Relaxed structures from a DFT study of an adlayer of CH2CHCHCH2 on Ir(211)

They can include metastable forms and reference structures, such as a clean host or a free molecule. Learned potentials proposed many of the starting structures, and made any amorphous part.

A slab (C12H18Ir72), relaxed in rev-vdW-DF2 with the first 36 atoms held:
102
Lattice="10.5678 0 0 -2.1136 10.3543 0 0 0 27.5" pbc="T T F"
Ir 9.511 0.863 6
Ir 7.397 2.589 6
Ir 5.284 4.314 6
Ir 3.17 6.04 6
Ir 1.057 7.766 6
Ir -1.057 9.492 6
Ir 3.523 0 6.788
Ir 1.409 1.726 6.788
Ir -0.705 3.451 6.788
Ir 7.75 5.177 6.788
Ir 5.636 6.903 6.788
Ir 3.523 8.629 6.788
Ir 5.988 0.863 7.575
Ir 3.875 2.589 7.575
Ir 1.761 4.314 7.575
Ir -0.352 6.04 7.575
Ir 8.102 7.766 7.575
Ir 5.988 9.492 7.575
Ir 0 0 8.363
Ir 8.454 1.726 8.363
Ir 6.341 3.451 8.363
Ir 4.227 5.177 8.363
Ir 2.114 6.903 8.363
Ir 0 8.629 8.363
Ir 2.466 0.863 9.151
Ir 0.352 2.589 9.151
Ir 8.806 4.314 9.151
Ir 6.693 6.04 9.151
Ir 4.579 7.766 9.151
Ir 2.466 9.492 9.151
Ir 7.045 0 9.938
Ir 4.932 1.726 9.938
Ir 2.818 3.451 9.938
Ir 0.705 5.177 9.938
Ir -1.409 6.903 9.938
Ir 7.045 8.629 9.938
Ir 9.498 0.843 10.712
Ir 7.384 2.566 10.717
Ir 5.269 4.297 10.71
Ir 3.157 6.026 10.715
Ir 1.042 7.744 10.72
Ir -1.073 9.47 10.721
Ir 1.391 1.715 11.473
Ir 9.857 3.428 11.48
Ir 7.748 5.164 11.456
Ir 5.625 6.891 11.462
Ir 3.518 8.615 11.456
Ir 1.399 10.34 11.457
Ir 5.989 0.873 12.303
Ir 3.896 2.593 12.281
Ir 1.761 4.322 12.265
Ir -0.342 6.046 12.317
Ir 8.104 7.775 12.3
Ir 5.992 9.501 12.321
Ir 0.004 0.003 13.099
Ir 8.463 1.73 13.102
Ir 6.342 3.466 13.108
Ir 4.238 5.192 13.13
Ir 2.119 6.899 13.142
Ir 0.022 8.646 13.121
Ir 2.448 0.854 13.753
Ir 8.759 4.303 13.759
Ir 6.698 6 13.765
Ir 4.544 7.753 13.774
Ir 2.465 9.449 13.765
Ir 0.336 2.544 13.887
Ir 2.789 3.418 14.511
Ir 4.845 1.662 14.57
Ir 0.653 5.079 14.562
Ir -1.377 6.888 14.592
Ir 6.988 8.552 14.571
Ir 4.939 10.337 14.585
C 0.151 2.563 16.027
H 7.504 2.411 16.152
H 9.742 2.126 16.272
H -0.55 8.922 16.28
C 6.772 1.626 16.363
H 0.956 1.935 16.438
C 0.232 4.001 16.421
C -1.392 8.23 16.383
C 2.779 4.071 16.498
C 7.852 8.831 16.51
C 4.355 1.1 16.603
C 5.411 2.066 16.569
C 1.458 4.724 16.596
C 6.685 8.011 16.631
C 7.243 0.314 16.674
H 3.605 4.78 16.665
C -1.133 6.872 16.723
H 4.584 0.044 16.766
H 5.245 3.115 16.825
H 6.793 6.933 16.768
H 7.834 9.892 16.775
H 3.365 1.395 16.944
H -0.67 4.428 16.864
H 8.286 0.258 16.983
H -0.119 6.637 17.036
H 1.422 5.686 17.118
H 5.775 8.415 17.064
H 2.883 3.197 17.162
H 8.659 6.286 17.226
H 4.461 10.023 17.255

A slab (C12H18Ir72), relaxed in rev-vdW-DF2 with the first 36 atoms held:
102
Lattice="10.5678 0 0 -2.1136 10.3543 0 0 0 27.5" pbc="T T F"
Ir 9.511 0.863 6
Ir 7.397 2.589 6
Ir 5.284 4.314 6
Ir 3.17 6.04 6
Ir 1.057 7.766 6
Ir -1.057 9.492 6
Ir 3.523 0 6.788
Ir 1.409 1.726 6.788
Ir -0.705 3.451 6.788
Ir 7.75 5.177 6.788
Ir 5.636 6.903 6.788
Ir 3.523 8.629 6.788
Ir 5.988 0.863 7.575
Ir 3.875 2.589 7.575
Ir 1.761 4.314 7.575
Ir -0.352 6.04 7.575
Ir 8.102 7.766 7.575
Ir 5.988 9.492 7.575
Ir 0 0 8.363
Ir 8.454 1.726 8.363
Ir 6.341 3.451 8.363
Ir 4.227 5.177 8.363
Ir 2.114 6.903 8.363
Ir 0 8.629 8.363
Ir 2.466 0.863 9.151
Ir 0.352 2.589 9.151
Ir 8.806 4.314 9.151
Ir 6.693 6.04 9.151
Ir 4.579 7.766 9.151
Ir 2.466 9.492 9.151
Ir 7.045 0 9.938
Ir 4.932 1.726 9.938
Ir 2.818 3.451 9.938
Ir 0.705 5.177 9.938
Ir -1.409 6.903 9.938
Ir 7.045 8.629 9.938
Ir 9.501 0.85 10.723
Ir 7.386 2.577 10.725
Ir 5.274 4.301 10.722
Ir 3.158 6.028 10.725
Ir 1.047 7.753 10.722
Ir -1.069 9.48 10.725
Ir 1.397 1.721 11.473
Ir 9.852 3.431 11.479
Ir 7.738 5.172 11.473
Ir 5.625 6.882 11.479
Ir 3.511 8.624 11.473
Ir 1.398 10.334 11.479
Ir 5.993 0.865 12.268
Ir 3.906 2.587 12.292
Ir 1.765 4.316 12.268
Ir -0.321 6.039 12.292
Ir 8.106 7.768 12.268
Ir 6.02 9.49 12.292
Ir 0 0.005 13.129
Ir 8.447 1.732 13.121
Ir 6.341 3.456 13.128
Ir 4.22 5.184 13.121
Ir 2.114 6.908 13.129
Ir -0.007 8.635 13.121
Ir 2.432 0.875 13.753
Ir 8.772 4.327 13.753
Ir 4.545 7.778 13.753
Ir 0.323 2.56 13.888
Ir 6.663 6.011 13.888
Ir 2.437 9.463 13.888
Ir 2.788 3.412 14.536
Ir 9.129 6.864 14.537
Ir 4.902 10.315 14.536
Ir 4.88 1.654 14.571
Ir 0.653 5.105 14.571
Ir 6.993 8.557 14.571
C 0.033 2.618 16.019
C 6.372 6.07 16.019
C 2.149 9.521 16.02
H 9.597 2.222 16.213
H 5.367 5.675 16.211
H 1.145 9.124 16.213
C 4.386 0.601 16.418
C 0.16 4.052 16.419
C 6.499 7.504 16.419
H 0.794 1.956 16.461
H 7.132 5.407 16.462
H 2.91 8.86 16.461
C 6.927 0.521 16.557
C 5.643 1.258 16.626
C 2.699 3.97 16.558
C 1.417 4.707 16.627
C 9.039 7.422 16.558
C 7.756 8.159 16.627
H 7.791 1.144 16.829
H 3.564 4.59 16.831
H -0.664 8.043 16.831
H 3.499 1.068 16.855
H -0.728 4.52 16.855
H 5.612 7.973 16.855
H 5.633 2.233 17.127
H 2.705 3.035 17.146
H 1.406 5.682 17.129
H 9.045 6.487 17.145
H 7.746 9.134 17.129
H 4.821 9.942 17.147

A slab (C12H18Ir72), relaxed in rev-vdW-DF2 with the first 36 atoms held:
102
Lattice="10.5678 0 0 -2.1136 10.3543 0 0 0 27.5" pbc="T T F"
Ir 9.511 0.863 6
Ir 7.397 2.589 6
Ir 5.284 4.314 6
Ir 3.17 6.04 6
Ir 1.057 7.766 6
Ir -1.057 9.492 6
Ir 3.523 0 6.788
Ir 1.409 1.726 6.788
Ir -0.705 3.451 6.788
Ir 7.75 5.177 6.788
Ir 5.636 6.903 6.788
Ir 3.523 8.629 6.788
Ir 5.988 0.863 7.575
Ir 3.875 2.589 7.575
Ir 1.761 4.314 7.575
Ir -0.352 6.04 7.575
Ir 8.102 7.766 7.575
Ir 5.988 9.492 7.575
Ir 0 0 8.363
Ir 8.454 1.726 8.363
Ir 6.341 3.451 8.363
Ir 4.227 5.177 8.363
Ir 2.114 6.903 8.363
Ir 0 8.629 8.363
Ir 2.466 0.863 9.151
Ir 0.352 2.589 9.151
Ir 8.806 4.314 9.151
Ir 6.693 6.04 9.151
Ir 4.579 7.766 9.151
Ir 2.466 9.492 9.151
Ir 7.045 0 9.938
Ir 4.932 1.726 9.938
Ir 2.818 3.451 9.938
Ir 0.705 5.177 9.938
Ir -1.409 6.903 9.938
Ir 7.045 8.629 9.938
Ir 9.501 0.85 10.717
Ir 7.388 2.573 10.716
Ir 5.271 4.295 10.71
Ir 3.155 6.027 10.715
Ir 1.041 7.749 10.725
Ir -1.072 9.471 10.731
Ir 1.398 1.715 11.476
Ir 9.86 3.426 11.485
Ir 7.751 5.169 11.454
Ir 5.62 6.888 11.459
Ir 3.507 8.626 11.474
Ir 1.402 10.336 11.475
Ir 5.983 0.865 12.279
Ir 3.899 2.578 12.288
Ir 1.765 4.318 12.267
Ir -0.343 6.048 12.324
Ir 8.109 7.775 12.305
Ir 6.011 9.489 12.281
Ir 0.002 0.015 13.103
Ir 8.444 1.72 13.13
Ir 6.354 3.467 13.1
Ir 4.223 5.182 13.129
Ir 2.124 6.893 13.117
Ir 0.013 8.639 13.12
Ir 2.456 0.864 13.774
Ir 8.756 4.316 13.758
Ir 6.665 6.003 13.764
Ir 4.588 7.735 13.754
Ir 0.334 2.551 13.897
Ir 2.438 9.438 13.868
Ir 2.792 3.403 14.526
Ir 4.942 1.75 14.556
Ir 0.654 5.095 14.566
Ir 9.124 6.863 14.588
Ir 6.995 8.623 14.573
Ir 4.848 10.284 14.555
C 0.043 2.622 16.03
C 2.643 9.066 15.97
H 2.947 8.024 16.145
H 9.603 2.236 16.231
H 6.895 2.345 16.351
C 0.188 4.057 16.425
H 1.644 9.254 16.4
C 3.679 10.083 16.358
H 0.802 1.959 16.474
C 5.807 2.305 16.455
C 2.734 3.949 16.544
C -0.84 7.493 16.535
H -0.595 8.559 16.521
C 7.425 9.435 16.505
H 8.429 9.869 16.507
C 5.141 1.055 16.589
C 1.459 4.691 16.616
C 8.367 7.08 16.665
C 7.243 8.025 16.658
H 3.601 4.576 16.795
H 5.35 3.202 16.877
H -0.686 4.534 16.879
H 6.654 10.107 16.889
H -0.062 6.87 16.974
H 4.158 1.036 17.082
H 2.748 3.012 17.129
H 1.479 5.664 17.121
H 8.148 6.083 17.061
H 6.293 7.65 17.05
H 4.403 9.761 17.133

A slab (C16H24Ir72), relaxed in rev-vdW-DF2 with the first 36 atoms held:
112
Lattice="10.5678 0 0 -2.1136 10.3543 0 0 0 27.5" pbc="T T F"
Ir 9.511 0.863 6
Ir 7.397 2.589 6
Ir 5.284 4.314 6
Ir 3.17 6.04 6
Ir 1.057 7.766 6
Ir -1.057 9.492 6
Ir 3.523 0 6.788
Ir 1.409 1.726 6.788
Ir -0.705 3.451 6.788
Ir 7.75 5.177 6.788
Ir 5.636 6.903 6.788
Ir 3.523 8.629 6.788
Ir 5.988 0.863 7.575
Ir 3.875 2.589 7.575
Ir 1.761 4.314 7.575
Ir -0.352 6.04 7.575
Ir 8.102 7.766 7.575
Ir 5.988 9.492 7.575
Ir 0 0 8.363
Ir 8.454 1.726 8.363
Ir 6.341 3.451 8.363
Ir 4.227 5.177 8.363
Ir 2.114 6.903 8.363
Ir 0 8.629 8.363
Ir 2.466 0.863 9.151
Ir 0.352 2.589 9.151
Ir 8.806 4.314 9.151
Ir 6.693 6.04 9.151
Ir 4.579 7.766 9.151
Ir 2.466 9.492 9.151
Ir 7.045 0 9.938
Ir 4.932 1.726 9.938
Ir 2.818 3.451 9.938
Ir 0.705 5.177 9.938
Ir -1.409 6.903 9.938
Ir 7.045 8.629 9.938
Ir 9.501 0.848 10.7
Ir 7.385 2.575 10.701
Ir 5.278 4.318 10.703
Ir 3.174 6.033 10.708
Ir 1.058 7.76 10.71
Ir -1.071 9.483 10.71
Ir 1.392 1.714 11.505
Ir 9.859 3.433 11.489
Ir 7.741 5.158 11.506
Ir 5.632 6.892 11.521
Ir 3.508 8.602 11.514
Ir 1.38 10.34 11.482
Ir 5.981 0.859 12.293
Ir 3.868 2.586 12.27
Ir 1.772 4.302 12.27
Ir -0.327 6.053 12.269
Ir 8.083 7.778 12.303
Ir 5.983 9.495 12.277
Ir 8.45 1.7 13.021
Ir 6.316 3.431 13.044
Ir 10.554 0.006 13.089
Ir 4.241 5.192 13.082
Ir 2.122 6.902 13.117
Ir -0.011 8.621 13.074
Ir 2.428 9.5 13.815
Ir 2.439 0.838 13.856
Ir 0.297 2.583 13.88
Ir 8.837 4.328 13.861
Ir 6.744 5.977 13.904
Ir 4.578 7.751 13.903
Ir 6.998 0.034 14.545
Ir 2.808 3.441 14.539
Ir 4.885 1.739 14.568
Ir 0.775 5.168 14.578
Ir -1.341 6.953 14.564
Ir 7.002 8.6 14.577
H 7.762 2.437 15.527
C 8.612 3.107 15.692
C 9.937 2.459 15.841
H 6.18 4.201 15.801
C 6.912 5.009 15.849
C 2.095 0.235 15.882
H -1.053 10.231 15.926
C 8.289 4.465 15.985
C 4.718 7.517 16.035
H 9.854 1.386 16.053
C 0.965 9.562 16.225
H 4.657 6.448 16.26
H 4.359 4.61 16.428
C 6.038 8.105 16.436
C 0.647 8.241 16.442
H 1.991 9.878 16.449
H 2.203 1.141 16.485
C 3.818 3.66 16.459
C 1.648 5.007 16.546
C -0.701 7.694 16.463
H 3.85 8.031 16.476
C 7.136 0.069 16.636
C 4.637 2.432 16.585
H 0.007 2.959 16.576
C 2.401 3.729 16.638
H 9.013 5.049 16.56
H 6.664 5.726 16.638
H 1.47 7.558 16.648
C 6.168 9.52 16.624
H 2.312 5.872 16.677
H -1.46 8.435 16.748
H 5.634 2.616 17.011
H 6.738 7.487 17.007
H 7.113 9.895 17.031
H 7.351 1.061 17.051
H 4.135 1.626 17.143
H 1.889 2.871 17.082
H -0.769 6.814 17.123
H 4.106 10.001 17.076
H 0.793 5.062 17.243

A slab (C16H24Ir72), relaxed in rev-vdW-DF2 with the first 36 atoms held:
112
Lattice="10.5678 0 0 -2.1136 10.3543 0 0 0 27.5" pbc="T T F"
Ir 9.511 0.863 6
Ir 7.397 2.589 6
Ir 5.284 4.314 6
Ir 3.17 6.04 6
Ir 1.057 7.766 6
Ir -1.057 9.492 6
Ir 3.523 0 6.788
Ir 1.409 1.726 6.788
Ir -0.705 3.451 6.788
Ir 7.75 5.177 6.788
Ir 5.636 6.903 6.788
Ir 3.523 8.629 6.788
Ir 5.988 0.863 7.575
Ir 3.875 2.589 7.575
Ir 1.761 4.314 7.575
Ir -0.352 6.04 7.575
Ir 8.102 7.766 7.575
Ir 5.988 9.492 7.575
Ir 0 0 8.363
Ir 8.454 1.726 8.363
Ir 6.341 3.451 8.363
Ir 4.227 5.177 8.363
Ir 2.114 6.903 8.363
Ir 0 8.629 8.363
Ir 2.466 0.863 9.151
Ir 0.352 2.589 9.151
Ir 8.806 4.314 9.151
Ir 6.693 6.04 9.151
Ir 4.579 7.766 9.151
Ir 2.466 9.492 9.151
Ir 7.045 0 9.938
Ir 4.932 1.726 9.938
Ir 2.818 3.451 9.938
Ir 0.705 5.177 9.938
Ir -1.409 6.903 9.938
Ir 7.045 8.629 9.938
Ir 9.508 0.846 10.713
Ir 7.392 2.576 10.703
Ir 5.275 4.305 10.693
Ir 3.159 6.027 10.698
Ir 1.032 7.76 10.722
Ir -1.063 9.485 10.731
Ir 1.405 1.701 11.523
Ir 9.865 3.434 11.475
Ir 7.733 5.165 11.462
Ir 5.621 6.884 11.47
Ir 3.511 8.628 11.457
Ir 1.385 10.348 11.509
Ir 5.982 0.847 12.305
Ir 3.888 2.574 12.302
Ir 1.754 4.311 12.266
Ir -0.351 6.064 12.294
Ir 8.102 7.775 12.291
Ir 6.008 9.502 12.326
Ir 6.341 3.453 13.048
Ir 10.545 0.009 13.091
Ir 8.464 1.731 13.081
Ir 4.204 5.166 13.075
Ir 2.127 6.892 13.069
Ir 0.02 8.63 13.245
Ir 8.763 4.308 13.728
Ir 4.535 7.753 13.728
Ir 6.647 5.977 13.824
Ir 2.491 9.457 13.817
Ir 0.304 2.595 13.899
Ir 2.458 0.9 13.967
Ir 0.64 5.136 14.537
Ir 5.031 1.927 14.636
Ir 2.797 3.514 14.558
Ir 9.036 6.793 14.604
Ir 6.935 8.482 14.603
Ir 4.927 10.328 14.6
C 0.36 8.719 15.389
C 1.821 8.633 15.641
C -0.29 9.998 15.704
H 2.165 7.597 15.758
H -0.175 7.832 15.792
H -1.381 9.995 15.791
H 7.197 3.147 15.882
H 5.046 5.467 15.898
C 6.067 5.855 15.862
C -0.122 2.791 16.001
H 9.39 2.538 16.105
C 2.572 0.747 16.162
C 6.617 2.272 16.197
C 6.147 7.265 16.308
C 7.395 1.054 16.403
C 0.063 4.217 16.404
H 6.755 5.176 16.385
H 3.594 0.586 16.489
C 2.61 4.213 16.545
H 2.157 9.226 16.501
H 8.469 1.156 16.56
H 0.475 2.066 16.567
C 1.303 4.893 16.618
H 5.214 7.721 16.639
H 2.078 1.567 16.669
C 5.298 2.474 16.693
C 8.582 6.966 16.695
C 7.392 7.843 16.697
C 4.674 10.167 16.745
H -0.822 4.704 16.814
H 3.43 4.905 16.787
H 4.994 3.501 16.885
H 3.625 10.138 17.039
H 1.253 5.865 17.125
H 8.355 5.957 17.074
H 2.687 3.324 17.195
H -1.154 7.381 17.281
H 7.396 8.745 17.321
H 5.295 9.436 17.257
H 4.886 1.751 17.407

A slab (C16H24Ir72), relaxed in rev-vdW-DF2 with the first 36 atoms held:
112
Lattice="10.5678 0 0 -2.1136 10.3543 0 0 0 27.5" pbc="T T F"
Ir 9.511 0.863 6
Ir 7.397 2.589 6
Ir 5.284 4.314 6
Ir 3.17 6.04 6
Ir 1.057 7.766 6
Ir -1.057 9.492 6
Ir 3.523 0 6.788
Ir 1.409 1.726 6.788
Ir -0.705 3.451 6.788
Ir 7.75 5.177 6.788
Ir 5.636 6.903 6.788
Ir 3.523 8.629 6.788
Ir 5.988 0.863 7.575
Ir 3.875 2.589 7.575
Ir 1.761 4.314 7.575
Ir -0.352 6.04 7.575
Ir 8.102 7.766 7.575
Ir 5.988 9.492 7.575
Ir 0 0 8.363
Ir 8.454 1.726 8.363
Ir 6.341 3.451 8.363
Ir 4.227 5.177 8.363
Ir 2.114 6.903 8.363
Ir 0 8.629 8.363
Ir 2.466 0.863 9.151
Ir 0.352 2.589 9.151
Ir 8.806 4.314 9.151
Ir 6.693 6.04 9.151
Ir 4.579 7.766 9.151
Ir 2.466 9.492 9.151
Ir 7.045 0 9.938
Ir 4.932 1.726 9.938
Ir 2.818 3.451 9.938
Ir 0.705 5.177 9.938
Ir -1.409 6.903 9.938
Ir 7.045 8.629 9.938
Ir 9.503 0.85 10.71
Ir 7.384 2.579 10.708
Ir 5.274 4.308 10.704
Ir 3.171 6.027 10.702
Ir 1.047 7.761 10.712
Ir -1.073 9.488 10.717
Ir 1.388 1.721 11.508
Ir 9.857 3.441 11.491
Ir 7.745 5.173 11.503
Ir 5.63 6.876 11.521
Ir 3.522 8.599 11.478
Ir 1.379 10.348 11.477
Ir 5.985 0.875 12.286
Ir 3.869 2.588 12.27
Ir 1.752 4.324 12.281
Ir -0.343 6.044 12.299
Ir 8.086 7.774 12.323
Ir 5.999 9.495 12.276
Ir 8.462 1.713 13.037
Ir 6.321 3.436 13.047
Ir -0.002 0.011 13.108
Ir 4.219 5.17 13.094
Ir 2.132 6.906 13.075
Ir 0.008 8.644 13.093
Ir 2.468 9.452 13.737
Ir 2.423 0.849 13.867
Ir 0.333 2.621 13.888
Ir 8.805 4.326 13.865
Ir 6.693 5.953 13.899
Ir 4.567 7.744 13.891
Ir 4.872 10.346 14.521
Ir 4.851 1.627 14.554
Ir 2.842 3.435 14.565
Ir 0.815 5.236 14.614
Ir -1.379 7.023 14.606
Ir 6.977 8.598 14.585
H 7.83 2.352 15.507
C 8.615 3.091 15.692
H 6.052 4.071 15.749
C 6.772 4.896 15.813
C 9.986 2.543 15.866
C 2.443 0.608 15.992
C 8.17 4.418 15.964
C 4.686 7.531 16.027
H 9.979 1.473 16.12
H 2.436 6.808 16.067
H 0.588 8.176 16.1
H -0.025 9.955 16.222
H 4.58 6.466 16.26
C 3.866 0.819 16.365
H 1.759 1.349 16.427
C 1.873 5.925 16.362
C -0.114 7.375 16.355
C 6.017 8.065 16.437
H 8.833 5.057 16.542
H 3.846 8.095 16.461
C 7.235 0.068 16.602
C 4.417 2.109 16.636
H 0.044 3.114 16.567
C 3.545 3.301 16.561
H 6.485 5.604 16.6
C 0.497 6.092 16.634
C 6.228 9.468 16.623
C -1.46 7.681 16.677
H 2.303 10.296 16.716
H 4.094 4.217 16.823
H -1.727 8.73 16.802
H 2.428 5.188 16.928
H 7.498 1.059 16.99
H 6.676 7.396 16.989
H 7.169 9.798 17.074
H 4.206 10.048 17.084
H 5.355 2.169 17.201
H 2.633 3.213 17.183
H -0.021 5.4 17.307
H 8.555 6.992 17.325

A slab (C20H30Ir72), relaxed in rev-vdW-DF2 with the first 36 atoms held:
122
Lattice="10.5678 0 0 -2.1136 10.3543 0 0 0 27.5" pbc="T T F"
Ir 9.511 0.863 6
Ir 7.397 2.589 6
Ir 5.284 4.314 6
Ir 3.17 6.04 6
Ir 1.057 7.766 6
Ir -1.057 9.492 6
Ir 3.523 0 6.788
Ir 1.409 1.726 6.788
Ir -0.705 3.451 6.788
Ir 7.75 5.177 6.788
Ir 5.636 6.903 6.788
Ir 3.523 8.629 6.788
Ir 5.988 0.863 7.575
Ir 3.875 2.589 7.575
Ir 1.761 4.314 7.575
Ir -0.352 6.04 7.575
Ir 8.102 7.766 7.575
Ir 5.988 9.492 7.575
Ir 0 0 8.363
Ir 8.454 1.726 8.363
Ir 6.341 3.451 8.363
Ir 4.227 5.177 8.363
Ir 2.114 6.903 8.363
Ir 0 8.629 8.363
Ir 2.466 0.863 9.151
Ir 0.352 2.589 9.151
Ir 8.806 4.314 9.151
Ir 6.693 6.04 9.151
Ir 4.579 7.766 9.151
Ir 2.466 9.492 9.151
Ir 7.045 0 9.938
Ir 4.932 1.726 9.938
Ir 2.818 3.451 9.938
Ir 0.705 5.177 9.938
Ir -1.409 6.903 9.938
Ir 7.045 8.629 9.938
Ir 9.502 0.847 10.697
Ir 7.387 2.586 10.712
Ir 5.282 4.301 10.704
Ir 3.153 6.031 10.705
Ir 1.046 7.742 10.702
Ir -1.078 9.473 10.702
Ir 1.413 1.718 11.488
Ir -0.694 3.411 11.493
Ir 7.744 5.149 11.463
Ir 5.625 6.893 11.453
Ir 3.498 8.627 11.453
Ir 1.384 10.33 11.474
Ir 5.996 0.885 12.269
Ir 3.872 2.598 12.313
Ir 1.76 4.31 12.303
Ir -0.33 6.042 12.303
Ir 8.106 7.776 12.319
Ir 5.979 9.478 12.333
Ir 4.258 5.159 13.042
Ir -0.017 8.603 13.031
Ir 8.43 10.341 13.034
Ir 8.451 1.74 13.071
Ir 2.125 6.903 13.178
Ir 6.346 3.459 13.376
Ir 8.832 4.302 13.749
Ir 6.707 6.041 13.747
Ir 2.457 0.797 13.797
Ir 4.567 7.771 13.781
Ir 2.446 9.51 13.806
Ir 0.338 2.531 13.941
Ir 4.842 1.667 14.572
Ir 2.797 3.453 14.624
Ir 0.706 5.195 14.627
Ir 9.105 6.813 14.61
Ir 6.972 8.541 14.631
Ir 4.916 10.346 14.555
C 2.694 7.221 15.223
H 3.873 7.299 15.418
C 6.515 3.701 15.545
H 4.372 5.378 15.643
C 2.127 8.531 15.634
H -0.621 9.405 15.607
C 1.729 0.117 15.667
H 10.132 0.483 15.672
C 0.542 0.954 15.731
H 7.581 3.576 15.802
H 6.229 4.728 15.825
C 2.322 5.968 15.931
H 1.066 8.449 15.887
C 3.417 4.957 15.985
C 0.623 2.293 16.149
H 8.245 1.771 16.161
C 5.643 2.697 16.208
C 7.517 0.972 16.349
H 2.492 0.323 16.429
H 9.533 4.319 16.434
C 6.143 1.384 16.53
C 1.948 2.841 16.499
C -0.275 5.109 16.492
H 2.683 9.016 16.452
H -0.264 2.724 16.611
C -0.981 6.403 16.727
H 6.842 6.801 16.714
C 6.492 7.834 16.683
C 7.49 8.856 16.672
H 8.529 8.593 16.844
H 2.636 2.1 16.934
H 4.853 3.076 16.861
H 1.857 6.183 16.904
H -0.267 7.23 16.917
H 3.558 4.53 16.985
H 7.859 0.276 17.114
H 7.238 9.827 17.094
H 5.524 0.775 17.198
H 1.858 3.678 17.192
H 0.425 4.856 17.306
C 5.201 8.01 17.344
H 4.716 8.987 17.29
C 8.669 6.318 17.896
H 8.376 4.196 18.101
C 4.628 7.043 18.079
H 5.09 6.058 18.176
H 8.427 7.261 18.392
C 8.189 5.203 18.479
H 3.691 7.213 18.614
H 7.577 5.276 19.379

A slab (C20H30Ir72), relaxed in rev-vdW-DF2 with the first 36 atoms held:
122
Lattice="10.5678 0 0 -2.1136 10.3543 0 0 0 27.5" pbc="T T F"
Ir 9.511 0.863 6
Ir 7.397 2.589 6
Ir 5.284 4.314 6
Ir 3.17 6.04 6
Ir 1.057 7.766 6
Ir -1.057 9.492 6
Ir 3.523 0 6.788
Ir 1.409 1.726 6.788
Ir -0.705 3.451 6.788
Ir 7.75 5.177 6.788
Ir 5.636 6.903 6.788
Ir 3.523 8.629 6.788
Ir 5.988 0.863 7.575
Ir 3.875 2.589 7.575
Ir 1.761 4.314 7.575
Ir -0.352 6.04 7.575
Ir 8.102 7.766 7.575
Ir 5.988 9.492 7.575
Ir 0 0 8.363
Ir 8.454 1.726 8.363
Ir 6.341 3.451 8.363
Ir 4.227 5.177 8.363
Ir 2.114 6.903 8.363
Ir 0 8.629 8.363
Ir 2.466 0.863 9.151
Ir 0.352 2.589 9.151
Ir 8.806 4.314 9.151
Ir 6.693 6.04 9.151
Ir 4.579 7.766 9.151
Ir 2.466 9.492 9.151
Ir 7.045 0 9.938
Ir 4.932 1.726 9.938
Ir 2.818 3.451 9.938
Ir 0.705 5.177 9.938
Ir -1.409 6.903 9.938
Ir 7.045 8.629 9.938
Ir 9.5 0.857 10.703
Ir 7.395 2.591 10.712
Ir 5.287 4.307 10.7
Ir 3.15 6.031 10.704
Ir 1.048 7.75 10.7
Ir -1.079 9.474 10.705
Ir 3.498 8.623 11.446
Ir 1.399 1.722 11.493
Ir 9.863 3.418 11.534
Ir 7.752 5.15 11.478
Ir 5.625 6.892 11.454
Ir 1.372 10.331 11.47
Ir 5.997 0.883 12.232
Ir 3.859 2.614 12.287
Ir 1.747 4.314 12.31
Ir -0.336 6.026 12.323
Ir 8.11 7.778 12.326
Ir 5.992 9.473 12.307
Ir 4.261 5.159 13.032
Ir -0.017 8.599 13.038
Ir 8.428 10.343 13.037
Ir 8.446 1.713 13.079
Ir 2.126 6.903 13.173
Ir 6.338 3.436 13.287
Ir 6.701 6.05 13.749
Ir 2.453 0.809 13.805
Ir 8.782 4.303 13.843
Ir 4.574 7.785 13.774
Ir 2.434 9.512 13.795
Ir 0.347 2.538 13.957
Ir 6.972 0.006 14.536
Ir 4.862 1.613 14.506
Ir 2.823 3.462 14.612
Ir 9.126 6.854 14.631
Ir 6.957 8.562 14.629
Ir 0.747 5.245 14.694
C 2.771 7.237 15.189
H 3.963 7.34 15.405
C 6.543 3.483 15.533
H 4.484 5.394 15.536
C 2.175 8.53 15.624
H -0.684 9.473 15.623
C 1.697 0.178 15.676
H 10.102 0.618 15.745
C 7.977 3.817 15.719
C 0.529 1.056 15.76
H 5.903 4.333 15.785
C 3.547 4.959 15.918
C 2.457 5.976 15.906
H 1.115 8.435 15.873
C 5.996 2.234 16.135
H 8.559 2.99 16.142
C 0.67 2.388 16.186
H 8.058 4.714 16.345
H 2.465 0.36 16.441
C 6.908 1.078 16.364
H 2.718 9.025 16.444
C 2.011 2.9 16.515
H 7.944 1.349 16.624
H -0.194 2.866 16.64
C -0.064 5.365 16.636
C -0.826 6.649 16.75
C 6.514 7.881 16.709
C 7.297 9.073 16.663
H -0.746 4.526 16.75
H 7.031 6.927 16.803
H -0.146 7.521 16.79
H 2.69 2.147 16.942
H 5.251 2.427 16.93
H 3.74 4.523 16.906
H 2.069 6.207 16.905
H 8.364 9.027 16.878
H 6.817 9.989 17.014
H 6.505 0.406 17.137
H 1.953 3.752 17.194
C 5.201 7.892 17.342
H 4.62 8.815 17.279
H 0.691 5.267 17.432
C 8.906 6.702 17.977
C 4.747 6.875 18.093
H 5.326 5.955 18.204
H 8.607 7.697 18.316
H 8.845 4.639 18.573
H 3.801 6.941 18.632
C 8.572 5.674 18.78
H 8.005 5.854 19.695
